Relaxed crystal structures

CdBiAs (P1), relaxed in r2SCAN+rVV10:
{"group": "P1", "cell": {"a": 4.072, "b": 6.394, "c": 6.548, "alpha": 103.88, "beta": 107.27, "gamma": 89.89}, "sites": [["Cd", "1a", 0, 0, 0], ["Cd", "1a", -0.01, 0.4814, 0.0048], ["Bi", "1a", 0.3118, 0.1591, 0.6583], ["Bi", "1a", 0.2751, 0.6416, 0.6645], ["As", "1a", 0.6592, 0.0035, 0.3066], ["As", "1a", 0.6515, 0.6192, 0.3065]]}

HgBiSb (Cm), relaxed in r2SCAN+rVV10:
{"group": "Cm", "cell": {"a": 13.567, "b": 4.298, "c": 6.484, "beta": 106.63}, "sites": [["Hg", "2a", 0, 0, 0], ["Hg", "2a", 0.0053, 0, 0.5044], ["Bi", "2a", 0.3326, 0, 0.7464], ["Bi", "2a", 0.335, 0, 0.2769], ["Sb", "2a", 0.6677, 0, 0.1371], ["Sb", "2a", 0.6678, 0, 0.6918]]}

ZnBiSb (P1), relaxed in r2SCAN+rVV10:
{"group": "P1", "cell": {"a": 4.34, "b": 6.485, "c": 6.36, "alpha": 100.4, "beta": 105.5, "gamma": 101.14}, "sites": [["Zn", "1a", 0, 0, 0], ["Zn", "1a", -0.047, 0.4369, 0.0091], ["Bi", "1a", 0.2184, 0.2163, 0.6952], ["Bi", "1a", 0.1872, 0.6959, 0.7116], ["Sb", "1a", 0.6399, 0.0083, 0.2673], ["Sb", "1a", 0.6194, 0.5639, 0.2793]]}

ZnBiAs (P1), relaxed in r2SCAN+rVV10:
{"group": "P1", "cell": {"a": 4.138, "b": 6.352, "c": 6.182, "alpha": 101.95, "beta": 107.66, "gamma": 97.15}, "sites": [["Zn", "1a", 0, 0, 0], ["Zn", "1a", -0.052, 0.4473, -0.0035], ["Bi", "1a", 0.174, 0.1811, 0.6547], ["Bi", "1a", 0.1345, 0.6652, 0.6621], ["As", "1a", 0.6197, -0.0268, 0.2267], ["As", "1a", 0.5948, 0.5792, 0.2275]]}

CdBiAs (P1), relaxed in r2SCAN+rVV10:
{"group": "P1", "cell": {"a": 4.4, "b": 6.485, "c": 6.351, "alpha": 101.9, "beta": 108.43, "gamma": 97.9}, "sites": [["Cd", "1a", 0, 0, 0], ["Cd", "1a", -0.0417, 0.4746, 0.0023], ["Bi", "1a", 0.2101, 0.2076, 0.664], ["Bi", "1a", 0.1975, 0.6831, 0.6671], ["As", "1a", 0.6542, -0.0025, 0.2694], ["As", "1a", 0.6391, 0.6144, 0.274]]}

HgBiAs (Cm), relaxed in r2SCAN+rVV10:
{"group": "Cm", "cell": {"a": 12.961, "b": 4.081, "c": 6.384, "beta": 98.43}, "sites": [["Hg", "2a", 0, 0, 0], ["Hg", "2a", 0.0072, 0, 0.5058], ["Bi", "2a", 0.3162, 0, 0.0164], ["Bi", "2a", 0.3188, 0, 0.5457], ["As", "2a", 0.6605, 0, 0.046], ["As", "2a", 0.6662, 0, 0.4347]]}

HgBiSb (Cm), relaxed in PBEsol:
{"group": "Cm", "cell": {"a": 12.995, "b": 4.252, "c": 6.457, "beta": 104.1}, "sites": [["Hg", "2a", 0, 0, 0], ["Hg", "2a", -0.0077, 0, 0.5065], ["Bi", "2a", 0.3363, 0, 0.6854], ["Bi", "2a", 0.3416, 0, 0.1687], ["Sb", "2a", 0.6676, 0, 0.1178], ["Sb", "2a", 0.6625, 0, 0.5647]]}
